Relaxed structures from a DFT study of these cases:
- bulk polar (Pca21) ZrO2; stress-free
- bulk NiAs-type WN; stress-free
- a shorted capacitor of polar (Pca21) ZrO2 (111) between W-ended WN(0001) electrodes; 6 cation planes thick, NiAs-type WN strained to fit the film, abrupt single-domain model

They can include metastable forms, forms that only their symmetry keeps from distorting, and reference structures, such as a clean host or a free molecule. Many lattices were held, and may come from another functional. Learned potentials proposed many of the starting structures, and made any amorphous part.

A periodic stack of film and electrode (28 N, 48 O, 35 W and 24 Zr atoms), relaxed in r2SCAN+rVV10 with its third lattice vector free:
135
Lattice="-3.5037 6.2559 0 -7.3049 0 0 -1.1549 2.8619 32.2522" pbc="T T T"
Zr -9.01 3.165 0.203
O -3.635 1.945 0.555
O -9.078 5.554 0.923
O -6.927 2.784 0.971
O -0.697 0.398 1.728
O -4.615 3.809 1.926
O -6.839 6.222 2.099
O -1.871 3.234 2.282
Zr -3.586 2.04 2.822
O -5.511 1.169 2.863
Zr -7.334 2.074 2.946
Zr -8.714 5.308 3.027
Zr -5.193 5.35 3.137
O -6.994 4.098 3.515
O -1.782 1.22 3.861
O -3.223 5.129 3.915
O -4.148 2.584 4.671
O -8.096 5.877 4.965
O -6.885 2.116 5.112
O -5.371 5.345 5.268
O -9.029 3.307 5.725
Zr -7.06 4.152 5.791
Zr -3.527 4.238 5.909
Zr -1.419 1.166 5.987
Zr -5.2 1.239 6.083
O -10.487 6.246 6.488
O -5.255 3.337 6.817
O -3.236 1.018 6.872
O -7.644 4.682 7.652
O -8.101 1.767 7.923
O -3.068 4.246 8.055
O -5.376 1.214 8.216
O -5.227 5.454 8.629
Zr -10.572 6.286 8.769
Zr -4.927 3.311 8.934
Zr -7.044 6.355 8.853
Zr -8.692 3.375 9.045
O -3.183 2.113 9.444
O -8.77 5.469 9.793
O -6.723 3.161 9.853
O -3.881 6.847 10.614
O -4.248 3.974 10.807
O -6.576 6.322 10.996
O -8.855 3.366 11.182
O -5.226 1.309 11.558
Zr -3.268 2.15 11.637
Zr -7.039 2.226 11.834
Zr -8.381 5.401 11.904
Zr -4.89 5.494 12.034
O -6.617 4.231 12.475
O -1.555 1.376 12.729
O -2.895 5.387 12.843
O -4.018 2.89 13.345
O -7.683 6.187 13.791
O -6.629 1.963 13.97
O -4.998 5.617 14.204
O -8.608 3.622 14.301
Zr -3.236 4.256 14.66
Zr -1.114 1.388 14.833
Zr -6.815 4.481 14.802
Zr -4.876 1.445 14.919
O -2.974 2.09 15.448
O -5.054 3.541 15.503
O -10.256 6.166 16.013
W -2.99 1.966 17.481
W -5.088 3.701 17.512
W -2.45 4.717 17.636
W -7.096 5.534 17.58
W -4.458 6.407 17.644
W -7.727 2.906 17.658
W -9.209 7.293 17.663
N -3.516 3.461 18.946
N -6.119 2.603 19.018
N -8.208 4.412 19.048
N -5.543 5.228 18.994
N -7.578 7.099 18.973
N -5.013 7.934 19.001
N -10.258 6.161 19.123
W -3.045 1.968 20.521
W -7.717 2.855 20.52
W -5.056 3.743 20.527
W -7.12 5.542 20.528
W -2.467 4.624 20.565
W -4.525 6.415 20.568
W -9.137 7.337 20.559
N -4.59 2.258 22.024
N -1.955 3.13 22.003
N -6.639 4.029 21.976
N -4.017 4.931 22.016
N -8.685 5.816 21.999
N -6.076 6.719 22.008
N -10.732 7.613 21.982
W -7.707 2.862 23.481
W -5.098 3.763 23.489
W -2.443 4.639 23.494
W -7.117 5.523 23.483
W -4.499 6.44 23.498
W -9.178 7.338 23.49
W -6.522 8.213 23.487
N -6.154 2.58 25.007
N -3.505 3.464 24.959
N -8.194 4.368 25.007
N -5.564 5.258 25.004
N -10.245 6.149 24.972
N -7.618 7.055 24.953
N -4.987 7.928 24.976
W -7.753 2.833 26.417
W -5.035 3.743 26.424
W -7.133 5.593 26.421
W -9.175 7.314 26.445
W -2.465 4.663 26.455
W -4.486 6.427 26.47
W -6.549 8.23 26.461
N -6.621 4.038 27.814
N -2.02 3.128 28.003
N -3.999 4.961 28.047
N -8.71 5.797 27.983
N -6.036 6.75 28.028
N -10.713 7.576 27.983
N -8.086 8.479 28.01
W -7.665 2.903 29.253
W -5.14 3.786 29.349
W -7.096 5.484 29.311
W -9.134 7.284 29.409
W -2.468 4.614 29.459
W -4.485 6.516 29.485
W -6.566 8.224 29.494
O -6.734 3.975 31.005
O -9.038 7.289 31.385
O -2.269 4.403 31.488
O -4.484 6.968 31.576
O -6.623 8.157 31.72
Zr -4.681 9.017 32.137
Zr -6.373 6.039 32.202
Zr -8.446 9.075 32.203
